Relaxed structures from a DFT study of these cases:
- trichloro(cyclopentadienyl)hafnium adsorbed on a full inhibitor layer of acetic acid (bound by AcOH + OH* → C2H3O2* + H2O; 3.4 per nm²) on amorphous SiO2 with 4.1 OH per nm²
- the reaction [C2H3O2]* + HfCpCl3 → Cl* + [C2H3O2]Hf(C5H5)Cl2 (HfCpCl3 = trichloro(cyclopentadienyl)hafnium) at a full inhibitor layer of acetic acid (bound by AcOH + OH* → C2H3O2* + H2O; 3.4 per nm²) on amorphous SiO2 with 4.1 OH per nm²
- the reaction O-H* + HfCpCl3 → O-Hf(C5H5)Cl2* + HCl (HfCpCl3 = trichloro(cyclopentadienyl)hafnium) at a full inhibitor layer of acetic acid (bound by AcOH + OH* → C2H3O2* + H2O; 3.4 per nm²) on amorphous SiO2 with 4.1 OH per nm²
- the reaction O-H* + HfCpCl3 → O-HfCl3* + CpH (HfCpCl3 = trichloro(cyclopentadienyl)hafnium) at a full inhibitor layer of acetic acid (bound by AcOH + OH* → C2H3O2* + H2O; 3.4 per nm²) on amorphous SiO2 with 4.1 OH per nm²
- trichloro(cyclopentadienyl)hafnium adsorbed on a full inhibitor layer of acetic acid (bound by AcOH + OH* → C2H3O2* + H2O; 3.4 per nm²), less one molecule per cell, on amorphous SiO2 with 4.1 OH per nm²
- the reaction O-H* + HfCpCl3 → O-Hf(C5H5)Cl2* + HCl (HfCpCl3 = trichloro(cyclopentadienyl)hafnium) at a full inhibitor layer of acetic acid (bound by AcOH + OH* → C2H3O2* + H2O; 3.4 per nm²), less one molecule per cell, on amorphous SiO2 with 4.1 OH per nm²
- the reaction [C2H3O2]* + HfCpCl3 → Cl* + [C2H3O2]Hf(C5H5)Cl2 (HfCpCl3 = trichloro(cyclopentadienyl)hafnium) at a full inhibitor layer of acetic acid (bound by AcOH + OH* → C2H3O2* + H2O; 3.4 per nm²), less one molecule per cell, on amorphous SiO2 with 4.1 OH per nm²
- the reaction O-H* + HfCpCl3 → O-HfCl3* + CpH (HfCpCl3 = trichloro(cyclopentadienyl)hafnium) at a full inhibitor layer of acetic acid (bound by AcOH + OH* → C2H3O2* + H2O; 3.4 per nm²), less one molecule per cell, on amorphous SiO2 with 4.1 OH per nm²

They can include metastable forms and reference structures, such as a clean host or a free molecule. Learned potentials proposed many of the starting structures, and made any amorphous part.

A slab (C15Cl3H27HfO65Si29), relaxed in r2SCAN+rVV10 with the first 34 atoms held:
140
Lattice="12.0481 0 0 -0.1842 12.0409 0 0 0 30" pbc="T T F"
H 6.495 8.504 6
H 1.397 2.37 6.221
H 5.891 4.253 6.189
H 11.44 11.547 6.235
O 0.269 11.591 6.618
O 0.771 2.226 6.933
O 8.161 3.645 7.092
H 10.633 4.226 7.212
Si 6.606 3.958 7.436
Si 6.571 8.685 7.449
Si 0.771 0.764 7.654
O 7.192 10.182 7.744
H 2.94 4.14 7.884
Si 9.444 3.98 8.027
O 5.941 2.668 8.148
O 7.549 7.546 8.092
O 5.076 8.57 8.086
O 2.237 0.405 8.21
O 6.488 5.182 8.481
O 9.145 0.083 8.704
O 11.695 0.874 8.784
O 9.067 5.368 8.81
O 3.884 10.753 8.875
O 9.703 2.679 8.951
Si 7.654 6.183 8.968
Si 7.948 10.878 9.001
Si 3.326 0.06 9.346
Si 10.2 1.178 9.301
Si 4.285 9.267 9.312
O 8.806 9.659 9.647
O 2.968 8.441 9.835
O 6.863 11.426 10.101
O 5.329 9.28 10.562
O 2.308 11.819 10.685
Si 3.004 4.297 9.326
O 3.012 5.891 9.463
O 4.476 1.163 9.662
Si 5.353 2.523 9.659
O 4.373 3.749 9.989
O 1.796 3.572 10.128
O 7.33 6.401 10.543
Si 2.841 7.022 10.574
O 6.534 2.67 10.78
O 10.316 1.079 10.909
Si 9.202 9.469 11.215
O 1.397 6.788 11.266
O 10.699 9.955 11.492
O 11.744 3.249 11.552
O 4.12 7.041 11.587
O 9.066 3.182 11.727
Si 1.314 3.306 11.656
O 8.982 7.961 11.733
Si 7.107 11.482 11.709
Si 10.463 2.352 11.912
Si 4.951 8.414 11.923
Si 7.614 2.494 11.966
Si 7.651 7.069 11.975
Si 1.976 0.281 12.128
O 7.851 0.9 12.105
O 8.224 10.405 12.086
O 1.964 1.917 12.212
O 0.279 11.818 12.279
O 6.392 7.966 12.493
O 1.716 4.582 12.593
Si 1.184 6.12 12.742
O 5.871 11.191 12.711
Si 11.419 10.601 12.787
O 3.993 9.244 12.918
O 7.928 6.012 13.181
O 2.706 11.569 13.22
O 11.699 6.155 13.292
O 10.69 1.846 13.43
O 0.235 9.382 13.391
O 7.196 2.958 13.479
O 1.953 7.218 13.676
O 10.333 11.253 13.833
Si 3.326 10.28 13.981
H 5.686 5.621 14.298
Si 5.851 11.381 14.339
Si 10.219 0.686 14.443
Si 1.159 8.47 14.367
O 6.075 0.925 14.605
Si 7.324 1.909 14.713
H 4.147 6.426 14.705
Si 8.24 6.417 14.735
O 8.689 1.063 14.817
Si 11.225 6.567 14.805
O 9.71 7.087 14.758
O 2.277 9.481 14.926
O 4.474 10.854 14.94
O 7.15 10.588 14.966
C 5.155 6.202 15.051
O 0.972 0.303 15.238
O 7.183 7.574 15.224
O 1.413 4.912 15.398
C 5.839 7.486 15.433
O 0.12 7.759 15.397
O 8.174 5.247 15.833
O 11.275 5.222 15.769
O 10.936 0.745 15.931
O 5.265 8.412 15.934
H 4.454 2.323 16.025
C 0.417 4.613 16.014
H 5.059 5.602 15.962
H 9.209 9.618 15.995
C 0.176 0.368 16.142
O 7.181 2.742 16.123
C 7.412 10.756 16.297
H 2.754 6.452 16.814
C 8.539 9.924 16.795
C 4.961 2.234 16.988
C 6.217 3.02 16.974
H 11.494 2.977 16.964
O 6.768 11.529 16.964
H 5.202 1.176 17.117
H 1.242 3.015 17.131
C 0.328 3.601 17.096
H 8.113 9.023 17.241
C 0.445 0.034 17.57
H 9.062 10.466 17.581
H 1.331 11.995 17.74
H 4.321 2.602 17.785
O 6.411 3.948 17.761
Hf 8.214 5.275 17.794
H 11.841 11.111 17.787
C 2.832 6.709 17.879
H 3.531 7.555 17.918
H 0.202 4.137 18.04
Cl 9.968 6.819 18.137
H 0.847 7.816 18.094
H -0.012 0.768 18.233
C 1.497 7.036 18.464
H 4.261 5.074 18.585
C 3.301 5.555 18.705
Cl 6.637 6.744 18.722
Cl 9.221 3.436 18.872
C 1.246 6.195 19.488
C 2.37 5.278 19.641
H 0.354 6.189 20.101
H 2.438 4.51 20.4

A slab (C10Cl3H21HfO65Si29), relaxed in r2SCAN+rVV10 with the first 34 atoms held:
129
Lattice="12.0481 0 0 -0.1842 12.0409 0 0 0 30" pbc="T T F"
H 6.495 8.504 6
H 1.397 2.37 6.221
H 5.891 4.253 6.189
H 11.44 11.547 6.235
O 0.269 11.591 6.618
O 0.771 2.226 6.933
O 8.161 3.645 7.092
H 10.633 4.226 7.212
Si 6.606 3.958 7.436
Si 6.571 8.685 7.449
Si 0.771 0.764 7.654
O 7.192 10.182 7.744
H 2.94 4.14 7.884
Si 9.444 3.98 8.027
O 5.941 2.668 8.148
O 7.549 7.546 8.092
O 5.076 8.57 8.086
O 2.237 0.405 8.21
O 6.488 5.182 8.481
O 9.145 0.083 8.704
O 11.695 0.874 8.784
O 9.067 5.368 8.81
O 3.884 10.753 8.875
O 9.703 2.679 8.951
Si 7.654 6.183 8.968
Si 7.948 10.878 9.001
Si 3.326 0.06 9.346
Si 10.2 1.178 9.301
Si 4.285 9.267 9.312
O 8.806 9.659 9.647
O 2.968 8.441 9.835
O 6.863 11.426 10.101
O 5.329 9.28 10.562
O 2.308 11.819 10.685
Si 3.004 4.302 9.325
O 3.019 5.897 9.451
O 4.474 1.163 9.66
Si 5.35 2.52 9.657
O 4.37 3.746 9.99
O 1.792 3.595 10.137
O 7.336 6.424 10.539
Si 2.844 7.019 10.571
O 6.528 2.649 10.781
O 10.32 1.095 10.912
Si 9.218 9.474 11.21
O 1.403 6.759 11.27
O 10.706 9.998 11.479
O 11.749 3.259 11.572
O 4.132 7.029 11.575
O 9.043 3.182 11.736
Si 1.322 3.315 11.666
O 9.007 7.968 11.733
Si 7.112 11.466 11.709
Si 10.454 2.371 11.916
Si 4.961 8.405 11.912
Si 7.601 2.474 11.972
Si 7.667 7.082 11.976
Si 2.003 0.294 12.137
O 7.85 0.883 12.122
O 8.239 10.402 12.082
O 1.992 1.929 12.207
O 0.306 11.837 12.314
O 6.404 7.98 12.495
O 1.744 4.576 12.621
O 5.887 11.135 12.709
Si 1.201 6.115 12.76
Si 11.399 10.644 12.789
O 3.961 9.231 12.874
O 7.946 6.009 13.153
O 2.767 11.604 13.225
O 10.657 1.886 13.44
O 11.736 6.088 13.365
O 0.183 9.412 13.412
O 7.135 2.914 13.477
O 1.936 7.267 13.653
O 10.306 11.311 13.819
Si 3.344 10.277 13.955
Si 5.908 11.281 14.345
H 5.434 5.857 14.425
H 4.339 7.245 14.409
Si 1.134 8.504 14.359
Si 10.209 0.736 14.47
H 4.635 3.103 14.485
O 6.1 0.822 14.615
Si 7.279 1.885 14.73
Si 8.261 6.274 14.739
O 9.74 6.929 14.844
O 8.692 1.141 14.912
Si 11.279 6.526 14.877
O 2.262 9.518 14.896
O 7.229 10.504 14.934
O 4.541 10.707 14.934
C 4.983 6.634 15.042
O 1.058 0.584 15.17
O 7.273 7.452 15.305
O 0.122 7.788 15.407
O 1.621 5.08 15.498
C 4.486 3.115 15.568
O 8.161 4.975 15.646
C 5.979 7.532 15.717
H 4.207 2.097 15.849
H 3.701 3.825 15.815
H 4.333 6.2 15.799
O 10.998 0.749 15.914
H 9.439 9.804 15.912
O 11.487 5.288 15.962
C 0.273 0.512 16.083
O 6.858 2.748 16.106
C 5.745 3.493 16.243
C 0.687 4.833 16.228
C 7.525 10.694 16.27
O 5.68 8.333 16.557
C 8.717 9.928 16.717
O 6.858 11.434 16.942
O 5.868 4.467 16.976
H 8.377 8.932 17.008
H 0.155 3.133 17.357
C 0.602 0.146 17.491
C 0.766 4.028 17.476
Hf 8.04 4.479 17.601
H 9.151 10.419 17.585
H 1.675 0.19 17.652
H 1.798 3.765 17.688
H 0.075 11.163 17.665
Cl 9.632 2.791 17.767
H 0.062 0.782 18.192
H 0.328 4.583 18.306
Cl 9.069 6.45 18.31
Cl 6.916 3.972 19.625

A slab (C10H22O65Si29), relaxed in r2SCAN+rVV10 with the first 34 atoms held:
126
Lattice="12.0481 0 0 -0.1842 12.0409 0 0 0 27.5" pbc="T T F"
H 6.495 8.504 6
H 1.397 2.37 6.221
H 5.891 4.253 6.189
H 11.44 11.547 6.235
O 0.269 11.591 6.618
O 0.771 2.226 6.933
O 8.161 3.645 7.092
H 10.633 4.226 7.212
Si 6.606 3.958 7.436
Si 6.571 8.685 7.449
Si 0.771 0.764 7.654
O 7.192 10.182 7.743
H 2.94 4.14 7.884
Si 9.444 3.98 8.027
O 5.941 2.668 8.148
O 7.549 7.546 8.092
O 5.076 8.57 8.086
O 2.237 0.405 8.21
O 6.488 5.182 8.481
O 9.145 0.083 8.704
O 11.695 0.874 8.784
O 9.067 5.368 8.81
O 3.884 10.753 8.875
O 9.703 2.679 8.951
Si 7.654 6.183 8.968
Si 7.948 10.878 9
Si 3.326 0.06 9.347
Si 10.2 1.178 9.301
Si 4.285 9.267 9.312
O 8.806 9.659 9.647
O 2.968 8.441 9.835
O 6.863 11.426 10.101
O 5.329 9.28 10.562
O 2.308 11.819 10.685
Si 3.003 4.297 9.329
O 2.999 5.891 9.474
O 4.473 1.164 9.66
Si 5.352 2.52 9.655
O 4.374 3.749 9.989
O 1.796 3.573 10.135
O 7.309 6.459 10.517
Si 2.843 7.025 10.584
O 6.543 2.65 10.76
O 10.334 1.104 10.909
Si 9.202 9.482 11.214
O 1.406 6.785 11.303
O 10.688 10.002 11.485
O 11.746 3.278 11.571
O 4.132 7.038 11.586
Si 1.32 3.307 11.665
O 9.013 7.97 11.733
Si 7.104 11.488 11.712
O 9.049 3.18 11.766
Si 10.464 2.372 11.923
Si 4.975 8.403 11.928
Si 7.6 2.472 11.965
Si 7.676 7.082 11.951
Si 2.001 0.285 12.136
O 7.898 0.888 12.077
O 8.194 10.381 12.091
O 1.974 1.918 12.215
O 0.306 11.82 12.303
O 6.413 7.947 12.519
O 1.753 4.572 12.612
O 5.874 11.261 12.741
Si 1.211 6.102 12.775
Si 11.419 10.62 12.785
O 4.008 9.243 12.906
O 7.999 5.921 13.015
O 2.754 11.586 13.226
O 10.735 1.835 13.421
O 7.053 2.884 13.443
O 11.746 6.067 13.39
O 0.223 9.379 13.367
O 1.947 7.224 13.708
H 5.413 5.32 13.781
O 10.335 11.259 13.843
Si 3.354 10.279 13.973
Si 10.221 0.705 14.437
Si 1.146 8.491 14.36
Si 5.882 11.383 14.38
Si 8.53 5.718 14.525
Si 7.323 1.951 14.75
O 9.169 4.248 14.663
H 4.09 6.107 14.691
O 6.117 0.891 14.786
O 8.693 1.088 14.794
C 5.059 5.624 14.768
Si 11.28 6.514 14.892
O 9.698 6.812 14.872
O 2.273 9.5 14.906
O 7.165 10.507 14.926
O 4.522 10.774 14.96
O 0.969 0.283 15.237
H 4.976 4.711 15.363
C 6.051 6.54 15.405
O 0.082 7.813 15.396
O 1.584 4.918 15.511
H 9.372 3.927 15.568
O 7.302 5.972 15.567
H 9.397 9.546 15.713
O 5.837 7.645 15.811
O 10.939 0.763 15.93
O 11.485 5.31 16.016
C 0.172 0.369 16.136
O 7.153 2.813 16.136
C 0.615 4.666 16.183
C 7.587 10.548 16.22
H 8.16 8.543 16.446
C 8.634 9.526 16.491
O 7.138 11.336 17.016
O 9.132 3.184 17.122
C 7.962 2.879 17.212
H 11.689 3.053 17.167
H 1.442 3.032 17.258
C 0.548 3.649 17.273
H 9.066 9.687 17.475
C 0.442 0.033 17.566
H 1.328 11.997 17.734
H 11.84 11.108 17.778
H 12.031 0.764 18.23
H 0.472 4.168 18.231
H 6.99 1.49 18.443
C 7.257 2.55 18.48
H 6.327 3.116 18.542
H 7.894 2.751 19.335

A slab (C15Cl3H27HfO65Si29), relaxed in r2SCAN+rVV10 with the first 34 atoms held:
140
Lattice="12.0481 0 0 -0.1842 12.0409 0 0 0 30" pbc="T T F"
H 6.495 8.504 6
H 1.397 2.37 6.221
H 5.891 4.253 6.189
H 11.44 11.547 6.235
O 0.269 11.591 6.618
O 0.771 2.226 6.933
O 8.161 3.645 7.092
H 10.633 4.226 7.212
Si 6.606 3.958 7.436
Si 6.571 8.685 7.449
Si 0.771 0.764 7.654
O 7.192 10.182 7.744
H 2.94 4.14 7.884
Si 9.444 3.98 8.027
O 5.941 2.668 8.148
O 7.549 7.546 8.092
O 5.076 8.57 8.086
O 2.237 0.405 8.21
O 6.488 5.182 8.481
O 9.145 0.083 8.704
O 11.695 0.874 8.784
O 9.067 5.368 8.81
O 3.884 10.753 8.875
O 9.703 2.679 8.951
Si 7.654 6.183 8.968
Si 7.948 10.878 9.001
Si 3.326 0.06 9.346
Si 10.2 1.178 9.301
Si 4.285 9.267 9.312
O 8.806 9.659 9.647
O 2.968 8.441 9.835
O 6.863 11.426 10.101
O 5.329 9.28 10.562
O 2.308 11.819 10.685
Si 3.004 4.296 9.329
O 3.003 5.892 9.467
O 4.473 1.163 9.66
Si 5.355 2.519 9.658
O 4.373 3.746 9.99
O 1.792 3.583 10.139
O 7.304 6.456 10.52
Si 2.842 7.022 10.579
O 6.542 2.641 10.767
O 10.339 1.105 10.909
Si 9.205 9.474 11.214
O 1.406 6.773 11.298
O 10.693 9.99 11.487
O 11.743 3.282 11.582
O 4.131 7.034 11.582
Si 1.316 3.31 11.667
O 9.002 7.963 11.731
Si 7.113 11.483 11.711
O 9.047 3.177 11.773
Si 10.462 2.37 11.929
Si 4.966 8.403 11.92
Si 7.599 2.463 11.975
Si 7.657 7.088 11.957
Si 2.003 0.289 12.135
O 7.908 0.881 12.079
O 8.202 10.377 12.089
O 1.969 1.921 12.212
O 0.316 11.806 12.307
O 6.402 7.964 12.522
O 1.762 4.566 12.622
O 5.888 11.248 12.747
Si 1.224 6.101 12.776
Si 11.424 10.608 12.788
O 3.985 9.251 12.875
O 7.958 5.942 13.046
O 2.78 11.616 13.223
O 10.73 1.827 13.426
O 11.777 6.05 13.423
O 0.229 9.36 13.36
O 7.057 2.858 13.455
O 1.969 7.222 13.697
O 10.34 11.253 13.842
Si 3.359 10.292 13.949
H 4.478 5.863 14.045
Si 1.174 8.49 14.349
Si 5.91 11.354 14.385
Si 10.231 0.696 14.45
Si 8.572 5.798 14.527
H 3.442 4.525 14.578
O 9.163 4.31 14.668
O 6.146 0.852 14.813
O 8.708 1.087 14.831
Si 7.328 1.94 14.773
H 5.186 4.411 14.828
C 4.342 5.097 14.806
O 9.738 6.912 14.779
Si 11.3 6.547 14.905
O 2.281 9.522 14.888
O 7.203 10.475 14.924
O 4.545 10.73 14.945
O 0.975 0.224 15.217
O 0.13 7.824 15.413
H 9.331 3.976 15.58
O 1.452 4.914 15.664
H 9.51 9.841 15.815
O 10.965 0.744 15.936
Cl 7.19 6.231 15.959
C 0.198 0.336 16.132
O 7.093 2.832 16.122
O 11.365 5.384 16.085
C 4.16 5.705 16.144
C 0.453 4.683 16.304
O 3.784 6.941 16.278
C 7.517 10.48 16.252
H 8.46 8.61 16.483
C 8.729 9.666 16.554
H 3.95 9.639 16.908
H 11.542 2.965 17.061
O 9.043 3.298 17.119
O 6.848 11.078 17.057
C 7.85 3.09 17.208
O 4.363 5.069 17.213
C 0.297 3.643 17.353
H 1.495 8.675 17.45
H 1.24 3.121 17.493
C 0.492 0.024 17.561
H 9.07 9.881 17.563
H 1.38 11.98 17.711
H -0.159 11.106 17.802
C 3.596 9.313 17.872
H 0.053 0.769 18.222
C 2.3 8.804 18.16
H 6.213 3.793 18.332
H -0.014 4.113 18.286
Hf 3.851 6.899 18.397
C 7.056 3.111 18.459
H 6.64 2.114 18.623
C 4.349 9.276 19.06
H 5.382 9.571 19.155
H 7.674 3.414 19.298
Cl 6.035 6.624 19.285
Cl 2.393 5.379 19.5
C 2.257 8.478 19.534
H 1.42 8.047 20.059
C 3.531 8.74 20.085
H 3.833 8.552 21.105

A slab (C8ClH19O63Si29), relaxed in r2SCAN+rVV10 with the first 34 atoms held:
120
Lattice="12.0481 0 0 -0.1842 12.0409 0 0 0 30" pbc="T T F"
H 6.495 8.504 6
H 1.397 2.37 6.221
H 5.891 4.253 6.189
H 11.44 11.547 6.235
O 0.269 11.591 6.618
O 0.771 2.226 6.933
O 8.161 3.645 7.092
H 10.633 4.226 7.212
Si 6.606 3.958 7.436
Si 6.571 8.685 7.449
Si 0.771 0.764 7.654
O 7.192 10.182 7.744
H 2.94 4.14 7.884
Si 9.444 3.98 8.027
O 5.941 2.668 8.148
O 7.549 7.546 8.092
O 5.076 8.57 8.086
O 2.237 0.405 8.21
O 6.488 5.182 8.481
O 9.145 0.083 8.704
O 11.695 0.874 8.784
O 9.067 5.368 8.81
O 3.884 10.753 8.875
O 9.703 2.679 8.951
Si 7.654 6.183 8.968
Si 7.948 10.878 9.001
Si 3.326 0.06 9.346
Si 10.2 1.178 9.301
Si 4.285 9.267 9.312
O 8.806 9.659 9.647
O 2.968 8.441 9.835
O 6.863 11.426 10.101
O 5.329 9.28 10.562
O 2.308 11.819 10.685
Si 3.001 4.297 9.328
O 2.993 5.892 9.473
O 4.472 1.164 9.66
Si 5.351 2.522 9.656
O 4.372 3.75 9.986
O 1.794 3.575 10.134
O 7.309 6.459 10.518
Si 2.843 7.025 10.584
O 6.539 2.648 10.764
O 10.334 1.103 10.909
Si 9.204 9.479 11.213
O 1.41 6.788 11.31
O 10.693 9.995 11.481
O 11.743 3.28 11.569
O 4.135 7.036 11.581
Si 1.317 3.31 11.664
O 9.009 7.97 11.736
Si 7.11 11.486 11.71
O 9.045 3.181 11.765
Si 10.46 2.375 11.92
Si 4.973 8.399 11.924
Si 7.596 2.471 11.97
Si 7.668 7.085 11.954
Si 2.004 0.29 12.135
O 7.897 0.887 12.077
O 8.204 10.385 12.091
O 1.97 1.921 12.213
O 0.313 11.816 12.304
O 6.413 7.958 12.521
O 1.748 4.57 12.614
O 5.884 11.248 12.746
Si 1.22 6.103 12.783
Si 11.423 10.616 12.78
O 4.001 9.244 12.896
O 8.001 5.927 13.022
O 2.765 11.598 13.226
O 10.731 1.84 13.42
O 11.753 6.072 13.4
O 0.224 9.375 13.368
O 7.059 2.873 13.453
O 1.953 7.226 13.715
O 10.343 11.259 13.838
Si 3.355 10.283 13.963
Si 10.227 0.705 14.433
Si 1.153 8.492 14.36
Si 5.891 11.372 14.382
Si 8.543 5.742 14.523
O 9.158 4.262 14.66
O 6.124 0.875 14.795
O 8.697 1.073 14.797
Si 7.326 1.939 14.756
Si 11.289 6.525 14.898
O 9.706 6.838 14.865
O 2.276 9.51 14.903
O 7.173 10.495 14.945
O 4.534 10.747 14.957
O 0.982 0.308 15.223
O 0.092 7.821 15.406
O 1.552 4.906 15.514
H 9.373 3.935 15.561
H 9.526 9.788 15.74
Cl 7.022 6.105 15.836
O 10.948 0.756 15.926
O 11.462 5.325 16.031
C 0.184 0.371 16.124
O 7.153 2.785 16.15
C 0.588 4.666 16.194
C 7.613 10.583 16.23
H 8.396 8.622 16.383
C 8.747 9.65 16.491
O 7.118 11.335 17.032
O 9.143 3.186 17.103
C 7.961 2.931 17.211
H 11.666 3.049 17.172
H 1.417 3.048 17.287
C 0.516 3.655 17.289
C 0.459 0.014 17.548
H 9.133 9.809 17.494
H 1.345 11.964 17.708
H 11.846 11.092 17.751
H 0.013 0.742 18.225
H 0.419 4.177 18.243
C 7.238 2.769 18.502
H 6.376 3.436 18.513
H 6.859 1.747 18.556
H 7.899 2.978 19.337

A molecule (C7Cl2H8HfO2), relaxed in r2SCAN+rVV10:
20
C7Cl2H8HfO2
C 2.591 1.01 -2.406
C 1.819 0.403 -1.291
O 2.315 -0.392 -0.463
O 0.563 0.701 -1.15
H 2.131 0.725 -3.353
H 3.626 0.685 -2.375
H 2.528 2.097 -2.335
Hf 0.304 -0.51 0.575
C -1.618 0.968 1.102
C -1.973 0.265 -0.076
C -2.101 -1.099 0.25
C -1.845 -1.242 1.639
C -1.566 0.034 2.164
H -1.416 2.026 1.175
H -2.064 0.694 -1.061
H -2.321 -1.902 -0.435
H -1.84 -2.173 2.185
H -1.302 0.256 3.185
Cl 1.545 0.284 2.42
Cl 0.623 -2.83 0.251

A slab (C13Cl3H25HfO64Si29), relaxed in r2SCAN+rVV10 with the first 34 atoms held:
135
Lattice="12.0481 0 0 -0.1842 12.0409 0 0 0 27.5" pbc="T T F"
H 6.495 8.504 6
H 1.397 2.37 6.221
H 5.891 4.253 6.189
H 11.44 11.547 6.235
O 0.269 11.591 6.618
O 0.771 2.226 6.933
O 8.161 3.645 7.092
H 10.633 4.226 7.212
Si 6.606 3.958 7.436
Si 6.571 8.685 7.449
Si 0.771 0.764 7.654
O 7.192 10.182 7.743
H 2.94 4.14 7.884
Si 9.444 3.98 8.027
O 5.941 2.668 8.148
O 7.549 7.546 8.092
O 5.076 8.57 8.086
O 2.237 0.405 8.21
O 6.488 5.182 8.481
O 9.145 0.083 8.704
O 11.695 0.874 8.784
O 9.067 5.368 8.81
O 3.884 10.753 8.875
O 9.703 2.679 8.951
Si 7.654 6.183 8.968
Si 7.948 10.878 9
Si 3.326 0.06 9.347
Si 10.2 1.178 9.301
Si 4.285 9.267 9.312
O 8.806 9.659 9.647
O 2.968 8.441 9.835
O 6.863 11.426 10.101
O 5.329 9.28 10.562
O 2.308 11.819 10.685
Si 3.01 4.295 9.327
O 3.016 5.891 9.465
O 4.472 1.162 9.661
Si 5.357 2.516 9.659
O 4.379 3.746 9.99
O 1.799 3.577 10.131
O 7.306 6.465 10.515
Si 2.845 7.021 10.576
O 6.542 2.63 10.771
O 10.344 1.108 10.906
Si 9.19 9.488 11.22
O 1.406 6.773 11.284
O 10.666 10.035 11.504
O 11.747 3.283 11.567
O 4.13 7.036 11.586
Si 1.318 3.313 11.661
O 9.013 7.972 11.738
Si 7.103 11.499 11.707
O 9.045 3.182 11.762
Si 10.462 2.375 11.926
Si 4.973 8.398 11.922
Si 7.605 2.458 11.976
Si 7.675 7.084 11.95
Si 2.002 0.289 12.134
O 7.932 0.879 12.073
O 8.154 10.358 12.093
O 1.974 1.921 12.209
O 0.315 11.826 12.362
O 6.409 7.943 12.524
O 1.767 4.573 12.606
O 5.846 11.327 12.723
Si 1.219 6.104 12.765
Si 11.386 10.64 12.819
O 4.007 9.254 12.89
O 7.996 5.919 13.011
O 2.745 11.605 13.251
O 10.73 1.845 13.418
O 11.757 6.054 13.377
O 0.177 9.385 13.399
O 7.047 2.846 13.454
O 1.943 7.25 13.677
H 5.411 5.289 13.856
O 10.317 11.297 13.863
Si 3.35 10.275 13.966
Si 1.126 8.491 14.361
Si 5.862 11.407 14.357
Si 10.259 0.753 14.502
Si 8.558 5.681 14.502
O 9.183 4.202 14.597
H 4.127 6.185 14.73
O 8.703 1.095 14.847
Si 7.342 1.967 14.799
C 5.069 5.653 14.828
O 7.173 10.463 14.8
O 6.159 0.87 14.868
Si 11.31 6.468 14.895
O 9.724 6.761 14.872
O 2.26 9.509 14.892
O 4.53 10.758 14.947
C 6.108 6.528 15.441
O 0.093 7.778 15.401
H 9.362 9.408 15.355
H 9.449 3.89 15.49
H 4.93 4.77 15.458
O 1.64 5.002 15.516
O 7.34 5.926 15.567
O 11.14 0.897 15.842
O 5.938 7.638 15.867
O 11.517 5.247 15.992
C 7.585 10.334 16.044
O 7.082 2.888 16.132
C 0.686 4.669 16.179
C 8.727 9.418 16.237
H 8.31 8.414 16.357
H 10.686 0.741 16.684
H 0.177 2.729 16.785
O 7 10.945 16.939
O 9.066 3.339 17.086
H 9.285 9.692 17.128
C 7.855 3.32 17.153
C 0.663 3.609 17.219
H 1.676 3.351 17.514
H 6.445 4.645 17.979
H 0.06 3.917 18.072
H 6.531 8.52 18.066
Cl 5.148 0.5 18.339
C 7.049 3.795 18.307
Cl 9.286 12.022 18.484
H 6.363 3.011 18.629
C 6.596 9.012 19.025
H 7.701 4.088 19.124
Hf 6.971 11.499 19.097
H 4.484 9.606 19.385
H 8.773 8.943 19.512
C 5.507 9.58 19.724
C 7.77 9.237 19.783
Cl 7.382 1.142 20.777
C 6.005 10.153 20.917
C 7.405 9.94 20.954
H 5.432 10.7 21.649
H 8.078 10.295 21.719
